Relaxed surfaces of RhRuGeTe3 (P21)

Miller indices refer to the conventional cell with roughly a = 6.3 Å, b = 6.3 Å, c = 6.3 Å, beta = 90.2°. A slab's termination, or an adsorbate's site, needn't be the most stable one. Unless it was free, the lattice is the bulk crystal's, which may come from another functional.

A (001) slab (4 Ge, 4 Rh, 4 Ru and 12 Te atoms), relaxed in r2SCAN+rVV10:
24
Lattice="6.3205 0 0 0 6.3725 0 0 0 25.3665" pbc="T T F"
Te 4.421 4.993 7.256
Te 1.361 3.837 7.563
Rh 0.176 6.185 8.277
Te 2.605 0.781 8.639
Ge 5.904 2.104 8.849
Ru 3.63 3.229 9.066
Te 5.094 5.324 10.285
Ge 1.752 4.09 10.507
Ru 5.935 3.051 11.116
Rh 2.809 6.239 11.098
Te 3.563 2.305 11.76
Te 0.449 0.727 11.897
Te 3.609 5.454 13.47
Te 0.403 3.876 13.606
Ru 2.775 3.13 14.25
Rh 5.97 6.314 14.269
Ge 4.912 2.091 14.859
Te 1.933 0.857 15.081
Ru 0.47 2.952 16.3
Ge 2.744 4.077 16.517
Te 5.765 5.4 16.728
Rh 3.336 6.369 17.09
Te 4.521 2.344 17.804
Te 1.26 1.187 18.11

A (001) slab (4 Ge, 4 Rh, 4 Ru and 12 Te atoms), relaxed in r2SCAN+rVV10:
24
Lattice="6.3205 0 0 0 6.3725 0 0 0 25.5087" pbc="T T F"
Te 5.424 5.281 7.176
Ge 2.225 3.98 7.843
Ru 0.067 3.062 8.096
Rh 3.204 6.136 8.164
Te 0.811 0.662 8.717
Te 3.999 2.237 8.728
Te 0.728 3.802 10.493
Te 3.98 5.444 10.484
Ru 3.181 3.115 11.169
Rh 6.305 6.335 11.187
Te 2.331 0.806 11.987
Ge 5.478 2.32 12.064
Ge 2.318 3.925 13.445
Te 5.491 5.438 13.522
Ru 0.02 3.129 14.34
Rh 3.145 6.282 14.322
Te 0.82 0.801 15.025
Te 3.888 2.443 15.016
Te 0.839 4.008 16.781
Te 3.971 5.583 16.792
Rh 0.044 0.109 17.345
Ru 3.228 3.182 17.413
Ge 5.386 2.265 17.666
Te 2.263 0.964 18.332

A (101) slab (6 Ge, 6 Rh, 6 Ru and 18 Te atoms), relaxed in r2SCAN+rVV10:
36
Lattice="6.3205 0 0 0 8.8965 0 0 0 27.7755" pbc="T T F"
Te 1.905 0.828 7.384
Te 5.007 3.842 8.05
Te 0.949 6.968 8.052
Rh 2.98 5.419 8.388
Ru 3.56 1.87 9.178
Ge 5.902 0.953 9.338
Ge 1.849 3.599 9.379
Ru 6.07 3.146 10.39
Rh 0.025 7.696 10.413
Te 3.971 6.491 10.456
Te 2.428 8.87 10.628
Te 3.795 3.1 11.609
Te 0.665 5.404 11.657
Te 0.623 2.057 12.671
Ru 3.092 5.443 12.716
Te 5.418 8.593 12.826
Rh 3.032 0.846 12.913
Ge 5.375 5.463 13.866
Ge 2.215 7.529 13.91
Rh 6.192 3.249 14.862
Te 2.258 4.398 14.95
Te 3.784 2.038 15.105
Ru 6.253 7.549 15.06
Te 3.825 7.587 16.119
Te 0.634 0.995 16.167
Te 5.588 4.122 17.147
Te 0.81 6.501 17.32
Ru 2.91 0.949 17.385
Rh 3.185 5.295 17.362
Ge 5.009 0.496 18.396
Ge 2.742 3.142 18.438
Ru 0.4 2.225 18.598
Rh 6.14 7.573 19.387
Te 1.846 0.253 19.725
Te 4.109 6.023 19.723
Te 5.066 3.268 20.391

A (010) slab (4 Ge, 4 Rh, 4 Ru and 12 Te atoms), relaxed in r2SCAN+rVV10 with the first 12 atoms held:
24
Lattice="6.2732 0 0 0.0649 6.3722 0 0 0 25.535" pbc="T T F"
Ge 0.881 2.339 10.37
Te 5.6 5.477 10.402
Rh 1.576 0.049 11.201
Ru 4.851 3.162 11.274
Te 3.959 0.818 11.988
Te 2.377 3.91 12.005
Ge 5.457 4.034 13.53
Te 0.738 0.895 13.562
Ru 1.487 3.21 14.434
Rh 4.762 6.323 14.361
Te 2.379 5.554 15.148
Te 3.961 2.462 15.165
Te 0.7 0.91 7.169
Ge 5.725 4.085 7.803
Rh 4.811 6.285 8.141
Ru 1.559 3.106 8.165
Te 2.394 5.52 8.743
Te 3.964 2.347 8.769
Te 5.693 5.538 16.759
Ge 1.051 2.283 16.886
Ru 4.979 3.131 17.353
Rh 1.837 6.371 17.441
Te 4.088 0.902 18.362
Te 2.624 3.958 18.369

A (100) slab (4 Ge, 4 Rh, 4 Ru and 12 Te atoms), relaxed in r2SCAN+rVV10 with the first 12 atoms held:
24
Lattice="6.2732 0 0 0 6.3205 0 0 0 25.7211" pbc="T T F"
Ge 0.946 4.011 10.444
Te 4.026 5.537 10.567
Ru 4.916 3.107 11.267
Ru 1.552 6.268 11.315
Te 2.442 2.377 12.016
Ge 5.522 0.851 12.139
Te 5.665 3.979 13.582
Te 2.444 5.554 13.659
Rh 4.827 0.02 14.428
Rh 1.706 3.18 14.527
Te 4.089 2.394 15.296
Te 0.867 0.819 15.373
Te 5.68 4.02 7.226
Te 2.468 5.521 7.256
Rh 4.759 6.3 8.198
Rh 1.65 3.219 8.252
Te 4.041 2.402 8.88
Te 0.84 0.804 8.957
Ge 0.922 3.901 16.874
Te 3.999 5.569 17.018
Ru 4.817 3.153 17.574
Ru 1.523 6.257 17.615
Ge 5.755 1.061 18.04
Te 2.499 2.295 18.464
